Relaxed structures from a DFT study of these cases:
- a regular Si-Si bond with added O near the interface of nitrided SiO2 on Si(001)
- a regular Si-Si bond near the interface of nitrided SiO2 on Si(001)

They can include metastable forms and reference structures, such as a clean host or a free molecule. Learned potentials proposed many of the starting structures, and made any amorphous part.

A periodic cell (H5N9O80Si169, charge -2), relaxed in r2SCAN:
263
Lattice="12.1738 0 0 0 12.1738 0 0.1774 0.0424 29.7856" pbc="T T T"
O 0.759 5.764 0.125
O 4.865 9.851 0.144
O 7.219 2.593 0.269
Si 10.703 11.721 0.342
Si 1.618 0.287 0.372
Si 8.766 3.047 0.56
O 1.302 3.385 0.604
Si 4.042 5.378 0.552
Si 10.777 7.868 0.594
Si 6.363 10.359 0.611
Si 5.791 1.917 0.667
Si 8.501 6.998 0.733
Si 3.427 9.28 0.727
Si 0.073 6.327 1.562
Si 9.793 1.259 1.734
Si 1.417 2.206 1.743
Si 10.945 9.866 1.796
Si 4.865 3.663 1.906
Si 8.618 4.964 1.88
Si 3.764 7.287 1.87
Si 7.35 8.641 1.904
Si 6.111 0.035 1.994
Si 2.424 10.935 1.967
Si 11.65 1.845 3.089
Si 10.562 5.449 3.088
Si 1.841 6.749 3.114
Si 8.03 0.616 3.213
Si 3.08 2.973 3.242
Si 6.75 4.324 3.198
Si 5.559 7.917 3.242
Si 9.174 9.274 3.239
Si 0.593 10.3 3.235
Si 4.247 11.639 3.295
Si 9.853 7.321 4.447
Si 0.035 0.028 4.514
Si 7.384 2.472 4.532
Si 11.05 3.65 4.516
Si 2.44 4.883 4.479
Si 6.15 6.106 4.607
Si 1.251 8.501 4.575
Si 4.898 9.757 4.568
Si 3.701 1.248 4.681
Si 8.578 11.021 4.654
Si 1.836 0.62 5.944
Si 5.574 1.861 5.945
Si 9.209 3.084 5.892
Si 0.665 4.275 5.902
Si 4.275 5.486 5.885
Si 8.023 6.728 5.88
Si 11.599 7.916 5.913
Si 3.081 9.132 5.926
Si 6.723 10.378 5.939
Si 10.427 11.615 5.954
Si 6.138 0.023 7.298
Si 9.8 1.269 7.282
Si 1.262 2.468 7.285
Si 4.918 3.687 7.272
Si 8.595 4.906 7.254
Si 0.043 6.097 7.265
Si 3.692 7.302 7.271
Si 7.366 8.534 7.253
Si 11.016 9.753 7.274
Si 2.468 10.96 7.282
Si 7.98 0.63 8.632
Si 3.095 3.068 8.642
Si 6.752 4.309 8.614
Si 10.406 5.512 8.635
Si 1.864 6.705 8.639
Si 5.533 7.921 8.612
Si 9.181 9.152 8.626
Si 4.296 11.581 8.637
Si 11.616 1.871 8.653
Si 0.661 10.347 8.651
Si 12.228 0.018 9.984
Si 3.678 1.23 9.995
Si 7.364 2.468 9.966
Si 11.023 3.704 10.004
Si 2.495 4.899 10.016
Si 6.141 6.12 10.007
Si 9.786 7.332 10.007
Si 1.262 8.522 10.016
Si 4.902 9.738 9.987
Si 8.576 10.972 9.998
Si 5.529 1.85 11.299
Si 9.187 3.091 11.324
Si 6.732 10.353 11.334
Si 10.415 11.578 11.342
Si 1.859 0.612 11.372
Si 0.675 4.279 11.378
Si 4.316 5.548 11.384
Si 7.962 6.715 11.375
Si 11.603 7.942 11.377
Si 3.088 9.128 11.375
Si 9.834 1.268 12.64
Si 6.094 12.19 12.65
Si 1.28 2.441 12.744
Si 4.958 3.683 12.651
Si 8.576 4.878 12.727
Si 12.231 6.113 12.721
Si 7.332 8.54 12.721
Si 10.999 9.775 12.748
Si 2.436 10.934 12.73
Si 3.71 7.359 12.814
Si 7.967 0.678 13.894
Si 3.182 3.05 14.02
Si 4.27 11.558 14.042
Si 11.616 1.819 14.102
Si 6.732 4.274 14.075
Si 10.425 5.462 14.07
Si 1.836 6.72 14.139
Si 9.148 9.171 14.072
Si 5.565 7.982 14.186
Si 0.638 10.325 14.166
Si 8.492 11.085 15.302
Si 3.746 1.223 15.385
Si 7.342 2.411 15.352
Si 2.536 4.837 15.371
Si 9.787 7.294 15.363
Si 11.046 3.678 15.474
Si 6.155 6.054 15.486
Si 12.223 12.159 15.514
Si 1.196 8.503 15.588
Si 4.951 9.883 15.553
Si 5.739 1.279 16.637
Si 1.853 0.909 16.734
Si 9.245 2.764 16.66
Si 0.885 3.873 16.7
Si 4.175 5.821 16.731
Si 7.931 6.967 16.707
Si 6.597 11.221 16.71
Si 10.188 11.903 16.684
Si 3.192 8.884 16.803
Si 11.398 8.032 16.875
H 10.827 9.401 16.946
O 9.841 1.297 17.038
O 7.257 8.483 17.027
O 3.713 7.354 17.073
O 1.353 2.393 17.276
H 5.554 1.836 18.006
O 0.744 4.875 17.984
O 2.306 12.159 18.026
O 8.84 3.422 18.136
O 4.241 5.162 18.237
N 9.959 11.177 18.263
O 0.428 10.422 18.416
N 7.179 10.8 18.378
Si 7.054 9.089 18.53
N 3.027 9.495 18.452
Si 1.962 10.79 18.823
Si 8.414 6.653 18.999
O 5.584 8.707 19.055
Si 8.49 11.652 19.094
Si 11.201 7.431 19.242
Si 11.211 10.51 19.241
O 8.239 1.099 19.276
O 8.138 8.245 19.422
Si 8.345 2.708 19.513
O 7.164 5.784 19.536
Si 0.853 5.199 19.556
Si 4.08 8.734 19.611
Si 3.814 5.592 19.745
N 9.956 6.176 19.665
O 0.435 6.764 19.752
O 6.869 3.235 19.984
O 3.701 7.194 19.965
O 2.353 4.964 20.105
N 10.984 8.966 20.088
O 11.892 4.317 20.307
O 1.974 11.034 20.424
O 11.337 11.667 20.398
Si 6.544 4.717 20.568
O 8.748 11.162 20.629
Si 10.367 4.778 20.694
O 4.951 4.941 20.704
N 9.394 3.283 20.791
O 4.058 9.619 20.982
Si 10.087 11.653 21.431
Si 2.926 10.574 21.642
Si 10.743 8.979 21.813
O 7.348 5.008 21.952
O 9.851 0.881 22.108
O 10.485 5.33 22.24
Si 9.32 2.384 22.302
O 9.436 8.153 22.279
O 3.483 11.941 22.3
O 10.478 10.468 22.435
O 12.045 8.45 22.624
O 2.17 9.709 22.766
O 7.855 2.228 23.027
O 5.851 0.503 23.084
O 10.386 3 23.336
Si 7.045 5.648 23.401
Si 10.988 4.482 23.529
O 5.448 5.524 23.476
Si 4.312 0.315 23.559
O 0.424 4.435 23.602
O 7.418 7.217 23.566
Si 0.961 9.104 23.629
Si 8.737 8.154 23.75
Si 6.993 1.227 23.985
O 2.895 5.247 24.004
O 3.857 1.77 24.148
O 8.393 9.646 24.308
O 7.79 4.778 24.548
O 7.926 0.071 24.57
Si 4.369 5.432 24.642
O 1.461 7.917 24.604
O 0.381 10.276 24.567
Si 1.571 4.641 24.712
H 9.639 7.514 24.699
O 4.157 11.391 24.739
O 10.374 5.03 24.915
O 10.297 11.446 25.076
O 6.187 1.962 25.226
Si 8.742 10.993 25.159
Si 4.627 2.456 25.436
O 1.886 3.295 25.538
O 4.659 4.08 25.487
O 4.515 6.791 25.505
Si 8.977 4.633 25.649
Si 11.67 10.921 25.741
O 1.085 5.652 25.851
O 5.366 9.389 25.887
Si 0.905 7.228 25.961
Si 4.36 10.649 26.146
O 9.051 3.134 26.249
O 11.508 7.459 26.205
Si 5.269 7.862 26.465
O 0.362 12.059 26.481
O 2.981 9.992 26.708
O 8.375 10.759 26.709
O 6.749 7.352 26.781
N 3.772 2.041 26.89
O 8.723 5.649 26.857
O 11.262 9.885 26.903
Si 2.29 2.936 27.073
O 1.709 7.765 27.238
O 9.22 8.194 27.237
O 4.855 11.748 27.242
Si 10.817 8.404 27.32
O 10.795 1.481 27.453
Si 8.153 7.01 27.49
Si 9.393 2.258 27.586
O 1.145 2.03 27.716
Si 2.872 8.735 27.741
Si 12.243 0.845 27.763
N 8.23 1.041 27.843
H 7.265 1.347 27.835
O 4.305 7.957 27.764
Si 4.209 0.845 28.049
O 2.347 4.253 28.034
Si 8.447 11.544 28.129
O 9.543 3.305 28.827
O 11.356 8.076 28.786
O 2.938 0.408 28.95
O 9.872 11.33 28.889
O 5.346 1.484 29.002
O 7.296 10.843 29.018
O 7.931 6.804 29.057
H 5.118 5.608 29.165
O 2.564 9.191 29.24
N 0.213 0.109 29.335
Si 2.102 4.697 29.603

A periodic cell (H5N9O80Si169), relaxed in r2SCAN:
263
Lattice="12.1738 0 0 0 12.1738 0 0.1774 0.0424 29.7856" pbc="T T T"
O 0.757 5.771 0.13
O 4.867 9.845 0.167
O 7.224 2.59 0.301
Si 10.702 11.723 0.336
Si 1.615 0.287 0.367
Si 4.044 5.381 0.547
Si 8.772 3.049 0.55
O 1.3 3.412 0.641
Si 10.78 7.876 0.589
Si 6.363 10.366 0.612
Si 5.79 1.913 0.662
Si 8.498 6.996 0.724
Si 3.421 9.275 0.722
Si 0.086 6.338 1.557
Si 9.802 1.263 1.732
Si 1.422 2.208 1.745
Si 10.955 9.873 1.802
Si 4.865 3.663 1.898
Si 8.623 4.964 1.879
Si 3.769 7.288 1.871
Si 7.36 8.645 1.898
Si 6.112 0.038 2.001
Si 2.426 10.936 1.964
Si 11.655 1.841 3.098
Si 10.573 5.436 3.084
Si 1.851 6.754 3.119
Si 8.038 0.617 3.212
Si 3.09 2.968 3.247
Si 6.75 4.323 3.19
Si 5.57 7.918 3.236
Si 9.179 9.283 3.238
Si 0.605 10.3 3.243
Si 4.25 11.643 3.295
Si 9.874 7.325 4.435
Si 0.049 0.025 4.526
Si 7.392 2.475 4.526
Si 11.069 3.648 4.519
Si 2.442 4.883 4.48
Si 6.163 6.106 4.592
Si 1.267 8.505 4.582
Si 4.914 9.762 4.56
Si 3.713 1.247 4.686
Si 8.596 11.028 4.652
Si 5.589 1.863 5.941
Si 9.221 3.078 5.884
Si 0.676 4.277 5.908
Si 4.284 5.49 5.872
Si 8.046 6.718 5.855
Si 11.617 7.915 5.913
Si 3.105 9.138 5.918
Si 6.741 10.38 5.929
Si 1.85 0.621 5.952
Si 10.445 11.612 5.956
Si 7.401 8.531 7.236
Si 6.16 0.025 7.295
Si 9.821 1.268 7.28
Si 1.277 2.471 7.289
Si 4.933 3.695 7.266
Si 8.617 4.907 7.254
Si 0.061 6.1 7.274
Si 3.713 7.308 7.264
Si 11.039 9.751 7.279
Si 2.49 10.957 7.282
Si 8.001 0.628 8.63
Si 3.114 3.077 8.636
Si 6.768 4.316 8.613
Si 10.421 5.508 8.643
Si 1.89 6.717 8.633
Si 5.571 7.91 8.595
Si 9.203 9.146 8.625
Si 4.324 11.581 8.629
Si 11.634 1.871 8.652
Si 0.688 10.335 8.653
Si 0.082 0.014 9.969
Si 3.713 1.238 9.974
Si 7.384 2.471 9.95
Si 11.044 3.701 10.006
Si 2.532 4.919 10.005
Si 6.174 6.128 10.013
Si 9.802 7.329 10.01
Si 1.278 8.512 10.034
Si 4.946 9.73 9.957
Si 8.6 10.966 9.983
Si 1.899 0.613 11.34
Si 5.554 1.856 11.292
Si 9.2 3.09 11.321
Si 3.14 9.115 11.349
Si 6.761 10.342 11.322
Si 10.443 11.566 11.318
Si 0.709 4.31 11.355
Si 4.348 5.554 11.393
Si 7.993 6.72 11.398
Si 11.609 7.919 11.402
Si 9.847 1.248 12.609
Si 6.124 12.185 12.624
Si 1.355 2.475 12.67
Si 5.012 3.69 12.66
Si 8.608 4.872 12.749
Si 7.359 8.553 12.747
Si 11.01 9.775 12.743
Si 2.506 10.935 12.679
Si 12.225 6.085 12.764
Si 3.728 7.366 12.825
Si 7.988 0.646 13.877
Si 11.679 1.857 13.963
Si 3.221 3.078 13.999
Si 4.313 11.57 14.026
Si 6.783 4.266 14.109
Si 1.837 6.738 14.144
Si 9.179 9.176 14.106
Si 0.705 10.312 14.076
Si 10.431 5.389 14.153
Si 5.578 7.989 14.206
Si 0.342 0.108 15.269
Si 7.452 2.381 15.349
Si 8.469 11.09 15.341
Si 3.895 1.277 15.353
Si 2.534 4.846 15.36
Si 9.795 7.278 15.384
Si 11.055 3.516 15.526
Si 6.164 6.054 15.509
Si 1.172 8.531 15.586
Si 4.941 9.892 15.564
O 11.457 11.991 16.484
Si 5.833 1.315 16.637
Si 2.03 0.94 16.659
Si 9.333 2.395 16.734
Si 0.908 3.84 16.701
Si 4.164 5.824 16.737
Si 7.93 6.988 16.731
Si 3.162 8.894 16.805
Si 6.57 11.22 16.754
Si 11.366 8.082 16.898
Si 9.898 12.13 16.86
O 3.692 7.362 17.023
O 7.248 8.504 17.035
H 10.759 9.439 16.961
O 1.454 2.378 17.243
O 2.299 12.1 17.922
H 5.605 1.908 17.982
O 0.734 4.848 17.969
O 8.94 3.199 18.155
O 4.202 5.175 18.239
N 2.962 9.477 18.447
N 7.071 10.784 18.44
N 9.803 11.273 18.366
O 0.357 10.443 18.464
Si 6.982 9.069 18.55
Si 1.908 10.795 18.806
Si 8.383 6.669 19.027
O 5.507 8.647 19.02
Si 8.346 11.624 19.236
Si 11.166 7.445 19.258
Si 11.125 10.552 19.261
O 8.114 1.067 19.379
Si 0.817 5.189 19.546
O 7.119 5.791 19.506
O 8.074 8.251 19.452
Si 8.32 2.673 19.563
Si 4.014 8.721 19.613
N 9.919 6.181 19.68
O 0.401 6.757 19.732
Si 3.768 5.588 19.755
O 6.851 3.266 19.955
O 3.623 7.188 19.97
O 2.313 4.945 20.101
N 10.918 8.982 20.091
O 11.847 4.308 20.282
O 1.975 11.099 20.392
O 11.252 11.677 20.441
Si 6.514 4.737 20.56
Si 10.336 4.772 20.707
O 4.92 4.95 20.703
N 9.363 3.274 20.826
O 8.646 11.136 20.757
O 4.017 9.627 20.964
Si 10.023 11.642 21.501
Si 2.899 10.606 21.623
Si 10.708 8.975 21.829
O 7.333 5.04 21.931
O 9.804 0.875 22.169
O 10.479 5.328 22.245
Si 9.294 2.388 22.346
O 9.406 8.142 22.294
O 3.475 11.955 22.297
O 10.455 10.453 22.48
O 12.023 8.441 22.614
O 2.119 9.742 22.732
O 5.839 0.504 23.102
O 7.825 2.249 23.06
O 10.371 3.006 23.364
Si 7.033 5.651 23.396
Si 10.986 4.486 23.538
O 5.441 5.491 23.479
Si 4.296 0.324 23.563
O 0.421 4.432 23.601
O 7.38 7.224 23.578
Si 0.939 9.108 23.614
Si 8.704 8.153 23.764
Si 6.975 1.228 24.008
O 2.891 5.239 24.01
O 3.846 1.78 24.156
O 8.37 9.648 24.322
O 7.801 4.782 24.529
O 7.915 0.077 24.59
Si 4.363 5.425 24.648
O 1.461 7.923 24.585
O 0.359 10.262 24.575
Si 1.563 4.639 24.714
H 9.599 7.508 24.717
O 4.129 11.4 24.744
O 10.38 5.044 24.924
O 10.282 11.444 25.099
Si 8.726 10.992 25.168
O 6.173 1.956 25.256
Si 4.616 2.46 25.445
O 4.645 4.082 25.512
O 4.52 6.79 25.501
O 1.865 3.295 25.551
Si 8.978 4.641 25.641
Si 11.661 10.918 25.749
O 1.08 5.659 25.848
Si 0.904 7.236 25.942
O 5.351 9.394 25.883
Si 4.347 10.654 26.144
O 9.052 3.14 26.246
O 11.507 7.475 26.196
Si 5.263 7.868 26.459
O 0.358 12.061 26.484
O 2.971 10.005 26.721
O 8.359 10.755 26.722
O 6.744 7.372 26.794
N 3.759 2.04 26.9
O 8.708 5.649 26.854
O 11.261 9.897 26.932
Si 2.281 2.934 27.077
O 1.7 7.771 27.229
O 4.852 11.747 27.247
O 9.223 8.194 27.259
Si 10.821 8.408 27.318
O 10.794 1.484 27.473
Si 8.149 7.012 27.485
Si 9.393 2.265 27.576
O 1.146 2.028 27.746
Si 2.865 8.735 27.735
Si 12.242 0.845 27.761
N 8.229 1.05 27.843
H 7.263 1.345 27.76
O 4.298 7.959 27.762
Si 4.206 0.844 28.047
O 2.339 4.251 28.045
Si 8.438 11.553 28.128
O 9.54 3.313 28.825
O 11.361 8.069 28.79
O 9.856 11.335 28.906
O 2.946 0.405 28.968
O 5.344 1.48 29.007
O 7.289 10.862 29.03
O 7.933 6.794 29.058
H 5.129 5.622 29.171
O 2.558 9.178 29.244
N 0.213 0.105 29.342
Si 2.101 4.702 29.603

A periodic cell (H5N9O80Si169, charge -1, net moment 1 μB), relaxed in r2SCAN:
263
Lattice="12.1738 0 0 0 12.1738 0 0.1774 0.0424 29.7856" pbc="T T T"
O 0.754 5.765 0.129
O 4.865 9.849 0.157
O 7.219 2.596 0.288
Si 10.701 11.72 0.341
Si 1.617 0.288 0.374
Si 8.768 3.049 0.558
O 1.298 3.396 0.621
Si 4.04 5.382 0.551
Si 10.773 7.875 0.599
Si 6.363 10.362 0.611
Si 5.789 1.916 0.666
Si 8.495 6.997 0.733
Si 3.423 9.28 0.727
Si 0.075 6.333 1.56
Si 9.793 1.26 1.735
Si 1.415 2.209 1.747
Si 10.944 9.871 1.806
Si 4.861 3.664 1.903
Si 8.617 4.964 1.885
Si 3.76 7.289 1.873
Si 7.349 8.643 1.905
Si 6.109 0.037 1.998
Si 2.422 10.935 1.969
Si 11.647 1.846 3.096
Si 10.562 5.447 3.091
Si 1.839 6.753 3.119
Si 8.029 0.618 3.215
Si 3.081 2.974 3.247
Si 6.744 4.325 3.198
Si 5.558 7.919 3.244
Si 9.168 9.282 3.244
Si 0.594 10.303 3.242
Si 4.245 11.642 3.298
Si 9.854 7.326 4.446
Si 0.035 0.029 4.523
Si 7.381 2.475 4.533
Si 11.053 3.651 4.52
Si 2.435 4.885 4.483
Si 6.149 6.107 4.605
Si 1.25 8.504 4.581
Si 4.897 9.76 4.57
Si 3.701 1.249 4.684
Si 8.577 11.027 4.658
Si 1.836 0.624 5.948
Si 5.573 1.863 5.947
Si 9.207 3.084 5.891
Si 0.663 4.278 5.907
Si 4.272 5.49 5.884
Si 8.024 6.728 5.875
Si 11.598 7.92 5.916
Si 3.082 9.136 5.927
Si 6.721 10.382 5.94
Si 10.427 11.617 5.957
Si 6.137 0.026 7.304
Si 9.801 1.271 7.285
Si 1.26 2.471 7.29
Si 4.915 3.69 7.274
Si 8.597 4.909 7.258
Si 12.215 6.101 7.27
Si 3.69 7.305 7.274
Si 7.369 8.537 7.253
Si 11.016 9.757 7.28
Si 2.468 10.963 7.283
Si 7.98 0.632 8.635
Si 3.093 3.071 8.644
Si 6.75 4.312 8.616
Si 10.405 5.515 8.641
Si 1.863 6.709 8.641
Si 5.534 7.923 8.612
Si 9.18 9.156 8.631
Si 4.294 11.585 8.641
Si 11.615 1.874 8.656
Si 0.663 10.35 8.653
Si 12.228 0.021 9.985
Si 3.676 1.235 9.997
Si 7.364 2.47 9.964
Si 11.023 3.707 10.006
Si 2.494 4.902 10.018
Si 6.14 6.123 10.007
Si 9.784 7.336 10.008
Si 1.262 8.526 10.018
Si 4.904 9.742 9.985
Si 8.576 10.976 10
Si 5.527 1.854 11.3
Si 9.186 3.094 11.325
Si 6.73 10.358 11.335
Si 10.416 11.581 11.343
Si 1.858 0.615 11.375
Si 0.675 4.282 11.382
Si 4.313 5.551 11.385
Si 7.961 6.72 11.377
Si 11.602 7.946 11.379
Si 3.09 9.13 11.376
Si 9.834 1.271 12.64
Si 6.094 0.022 12.652
Si 1.279 2.444 12.745
Si 4.956 3.686 12.653
Si 8.574 4.882 12.728
Si 12.23 6.118 12.723
Si 7.33 8.545 12.724
Si 10.997 9.778 12.75
Si 2.437 10.938 12.73
Si 3.71 7.363 12.816
Si 7.968 0.682 13.894
Si 3.181 3.053 14.019
Si 4.269 11.563 14.04
Si 11.613 1.823 14.101
Si 6.73 4.28 14.075
Si 10.422 5.467 14.07
Si 1.835 6.727 14.138
Si 9.146 9.173 14.072
Si 5.562 7.987 14.19
Si 0.637 10.329 14.162
Si 7.34 2.416 15.349
Si 8.491 11.088 15.299
Si 3.745 1.228 15.387
Si 2.535 4.842 15.369
Si 9.786 7.297 15.364
Si 11.043 3.683 15.474
Si 6.155 6.059 15.49
Si 12.22 12.162 15.512
Si 1.193 8.508 15.588
Si 4.95 9.888 15.553
Si 5.737 1.287 16.639
Si 1.85 0.909 16.736
Si 9.242 2.769 16.662
Si 0.882 3.881 16.701
Si 4.174 5.824 16.734
Si 7.931 6.973 16.714
Si 6.598 11.226 16.71
Si 10.185 11.902 16.686
Si 3.189 8.89 16.805
Si 11.396 8.038 16.876
H 10.829 9.41 16.921
O 9.836 1.298 17.024
O 7.261 8.492 17.021
O 3.711 7.359 17.055
O 1.349 2.397 17.262
H 5.558 1.845 18.007
O 0.746 4.883 17.981
O 2.302 12.158 18.023
O 8.838 3.428 18.134
O 4.235 5.166 18.236
N 9.955 11.179 18.261
O 0.422 10.426 18.414
N 7.176 10.806 18.373
Si 7.051 9.095 18.527
N 3.022 9.496 18.451
Si 1.956 10.791 18.827
Si 8.409 6.659 19.008
O 5.578 8.712 19.04
Si 8.487 11.659 19.094
Si 11.196 7.438 19.248
Si 11.207 10.515 19.245
O 8.238 1.106 19.267
O 8.133 8.253 19.42
Si 8.342 2.714 19.514
O 7.157 5.792 19.539
Si 0.85 5.206 19.556
Si 4.078 8.739 19.612
Si 3.81 5.596 19.748
N 9.952 6.183 19.666
O 0.432 6.771 19.747
O 6.865 3.242 19.979
O 3.7 7.199 19.959
O 2.349 4.97 20.104
N 10.978 8.972 20.088
O 11.886 4.322 20.299
O 1.969 11.032 20.426
O 11.331 11.673 20.397
Si 6.541 4.721 20.572
O 8.743 11.168 20.627
Si 10.364 4.782 20.695
O 4.947 4.944 20.705
N 9.39 3.288 20.79
O 4.058 9.625 20.978
Si 10.082 11.659 21.433
Si 2.924 10.573 21.646
Si 10.737 8.984 21.816
O 7.346 5.011 21.953
O 9.845 0.887 22.107
O 10.487 5.334 22.239
Si 9.313 2.389 22.304
O 9.429 8.157 22.278
O 3.476 11.94 22.306
O 10.472 10.473 22.435
O 12.04 8.455 22.623
O 2.172 9.698 22.765
O 7.848 2.231 23.025
O 5.847 0.5 23.088
O 10.378 3.006 23.337
Si 7.044 5.648 23.405
Si 10.987 4.485 23.53
O 5.447 5.522 23.48
Si 4.308 0.315 23.563
O 0.422 4.434 23.605
O 7.419 7.215 23.574
Si 0.958 9.104 23.63
Si 8.735 8.157 23.752
Si 6.99 1.228 23.985
O 2.894 5.242 24.006
O 3.854 1.77 24.153
O 8.39 9.649 24.311
O 7.788 4.774 24.55
O 7.927 0.076 24.572
Si 4.366 5.43 24.645
O 1.445 7.917 24.61
O 0.382 10.284 24.561
Si 1.569 4.637 24.714
H 9.644 7.522 24.699
O 4.153 11.392 24.745
O 10.372 5.034 24.915
O 10.296 11.448 25.08
O 6.186 1.961 25.23
Si 8.74 10.996 25.158
Si 4.627 2.456 25.438
O 1.88 3.29 25.543
O 4.655 4.079 25.494
O 4.51 6.789 25.509
Si 8.977 4.634 25.649
Si 11.67 10.919 25.739
O 1.089 5.648 25.857
O 5.361 9.386 25.894
Si 0.898 7.222 25.967
Si 4.356 10.647 26.149
O 11.501 7.44 26.224
O 9.055 3.134 26.251
Si 5.264 7.86 26.469
O 0.361 12.054 26.489
O 2.975 9.992 26.712
O 8.373 10.762 26.71
O 6.742 7.349 26.792
N 3.771 2.04 26.895
O 8.72 5.646 26.86
O 11.261 9.878 26.896
Si 2.289 2.932 27.074
O 1.7 7.764 27.245
O 9.214 8.194 27.25
Si 10.812 8.402 27.322
O 4.851 11.743 27.25
O 10.796 1.481 27.467
Si 8.148 7.006 27.491
Si 9.395 2.26 27.586
O 1.149 2.025 27.729
Si 2.866 8.732 27.742
Si 12.243 0.843 27.765
H 7.266 1.346 27.817
O 4.298 7.954 27.769
N 8.232 1.044 27.852
Si 4.209 0.844 28.05
O 2.343 4.249 28.041
Si 8.446 11.546 28.128
O 9.542 3.309 28.83
O 11.349 8.092 28.796
O 9.869 11.326 28.895
O 2.944 0.412 28.965
O 5.349 1.482 29.004
O 7.296 10.846 29.023
O 7.93 6.796 29.062
H 5.121 5.617 29.171
O 2.559 9.19 29.243
N 0.213 0.107 29.343
Si 2.099 4.698 29.603
